Relaxed structures from a DFT study of the aqueous cleavage of the Si-C bond of Si(OH)3-C(SiH3)3 (a cluster model of SiC or SiCO) by F⁻; 3 further explicit waters

They can include metastable forms and fragments. Learned potentials proposed many of the starting structures.

The reactants' complex (1 C, 1 F, 18 H, 6 O and 4 Si atoms, charge -1, singlet), relaxed in B3LYP-D4 in a continuum of water:
30
pbc="F F F"
O -1.388 -0.283 0.429
Si 0.235 -0.196 0.246
O 0.643 -0.357 -1.34
O 1.018 -1.364 1.088
C 0.82 1.437 0.932
Si 2.505 1.881 0.22
Si -0.402 2.789 0.455
Si 0.95 1.372 2.809
F -2.77 -1.26 -1.463
O -1.518 -3.519 -1.623
O 0.206 -3.853 0.451
O -1.351 0.159 -3.094
H -1.958 -0.681 -0.301
H -0.027 -0.093 -2.024
H 0.748 -2.302 0.893
H 3.156 2.909 1.075
H 3.398 0.697 0.164
H 2.37 2.444 -1.148
H -1.575 2.798 1.365
H -0.874 2.613 -0.941
H 0.262 4.116 0.551
H 2.211 0.712 3.234
H -0.199 0.644 3.403
H 0.951 2.754 3.358
H -1.016 -3.49 -2.451
H -0.44 -3.737 -0.296
H -2.01 -2.648 -1.585
H -0.303 -4.267 1.164
H -1.645 1.081 -3.039
H -1.996 -0.358 -2.531

The products' complex (1 C, 1 F, 18 H, 6 O and 4 Si atoms, charge -1, singlet), relaxed in B3LYP-D4 in a continuum of water:
30
pbc="F F F"
O 1.588 -0.76 1.95
Si 2.041 -1.544 0.583
O 0.861 -1.987 -0.361
O 3.247 -0.657 -0.12
C -0.522 1.286 -0.174
Si -2.371 1.503 0.044
Si 0.482 2.407 0.944
Si 0.021 1.361 -1.967
F 2.918 -2.828 1.085
O -1.615 -2.258 0.394
O 1.058 -2.393 -2.959
O -0.983 -1.097 2.76
H 0.653 -0.865 2.264
H -0.305 0.251 0.148
H 2.993 0.172 -0.551
H -2.745 1.401 1.479
H -2.808 2.832 -0.457
H -3.109 0.454 -0.706
H 0.16 3.83 0.652
H 1.938 2.217 0.724
H 0.17 2.152 2.372
H -0.241 2.709 -2.536
H -0.712 0.36 -2.784
H 1.477 1.087 -2.081
H -2.171 -1.772 -0.232
H -0.666 -2.147 0.061
H 0.434 -1.772 -3.361
H 0.991 -2.22 -1.972
H -1.435 -0.249 2.883
H -1.352 -1.473 1.918

An intermediate (1 C, 1 F, 18 H, 6 O and 4 Si atoms, charge -1, singlet), relaxed in B3LYP-D4 in a continuum of water:
30
pbc="F F F"
O -0.863 -1.148 -1.518
Si 0.001 -0.589 -0.166
O -1.022 0.835 -0.093
O -0.427 -0.915 1.438
C 1.64 0.348 -0.473
Si 1.572 2.051 0.322
Si 3.109 -0.617 0.198
Si 1.874 0.564 -2.32
F 0.865 -2.148 -0.177
O -3.643 -1.384 -1.14
O -3.586 0.658 0.806
O -2.554 -0.571 3.117
H -0.53 -1.995 -1.851
H -1.143 1.264 -0.951
H -0.002 -1.721 1.767
H 2.947 2.626 0.388
H 1.07 2 1.717
H 0.762 3.021 -0.456
H 4.293 0.285 0.296
H 2.864 -1.13 1.569
H 3.526 -1.737 -0.682
H 0.75 1.328 -2.92
H 1.974 -0.744 -3.016
H 3.127 1.318 -2.605
H -2.68 -1.332 -1.324
H -3.769 -0.71 -0.436
H -2.656 0.776 0.48
H -3.445 0.258 1.69
H -1.756 -0.658 2.538
H -2.299 0.068 3.8

An intermediate (1 C, 1 F, 18 H, 6 O and 4 Si atoms, charge -1, singlet), relaxed in B3LYP-D4 in a continuum of water:
30
pbc="F F F"
O -1.676 -3.718 -0.839
Si -2.137 -2.171 -0.916
O -2.165 -1.35 0.475
O -1.268 -1.422 -2.078
C 0.355 2.22 0.412
Si 1.921 2.68 1.21
Si 0.402 1.907 -1.37
Si -1.173 2.926 1.093
F -3.685 -2.243 -1.365
O 1.931 -1.73 -0.194
O 0.117 -0.41 1.352
O 0.92 -4.193 -0.677
H -0.698 -3.929 -0.761
H -1.305 -0.993 0.854
H -1.204 -0.45 -2.06
H 3.055 1.818 0.751
H 2.416 4.083 0.998
H 1.857 2.538 2.698
H 1.494 0.962 -1.763
H 0.578 3.08 -2.291
H -0.875 1.282 -1.856
H -1.233 2.796 2.583
H -2.392 2.243 0.559
H -1.431 4.386 0.845
H 1.296 -1.255 0.4
H 1.961 -1.19 -0.999
H 0.254 -0.402 2.312
H 0.205 0.581 1.034
H 1.156 -4.741 0.087
H 1.326 -3.303 -0.496

A reactant or product on its own (1 C, 12 H, 3 O and 4 Si atoms, singlet), relaxed in B3LYP-D4 in a continuum of water:
20
pbc="F F F"
O 1.341 -2.068 0.549
Si 0.714 -1.128 -0.639
O -0.301 -1.959 -1.632
O 1.968 -0.658 -1.59
C -0.135 0.292 0.194
Si -1.154 -0.308 1.666
Si 1.13 1.556 0.805
Si -1.292 1.155 -1.026
H 1.812 -2.882 0.313
H -1.13 -2.315 -1.277
H 1.786 -0.21 -2.43
H -1.83 -1.589 1.341
H -2.193 0.704 1.991
H -0.293 -0.5 2.86
H 1.585 2.416 -0.316
H 2.306 0.883 1.409
H 0.499 2.422 1.835
H -2.561 0.399 -1.166
H -1.604 2.519 -0.529
H -0.648 1.272 -2.358

A reactant or product on its own (1 C, 10 H and 3 Si atoms, singlet), relaxed in B3LYP-D4 in a continuum of water:
14
pbc="F F F"
Si -1.435 0.571 0.934
C -0.219 -0.39 -0.127
Si 1.302 -0.934 0.833
Si 0.215 0.507 -1.72
H -2.649 0.926 0.154
H -1.849 -0.229 2.115
H -0.809 1.829 1.418
H -0.742 -1.319 -0.43
H 2.17 -1.8 -0.006
H 0.912 -1.691 2.05
H 2.092 0.252 1.254
H 0.893 1.793 -1.414
H -1.01 0.801 -2.507
H 1.129 -0.315 -2.554
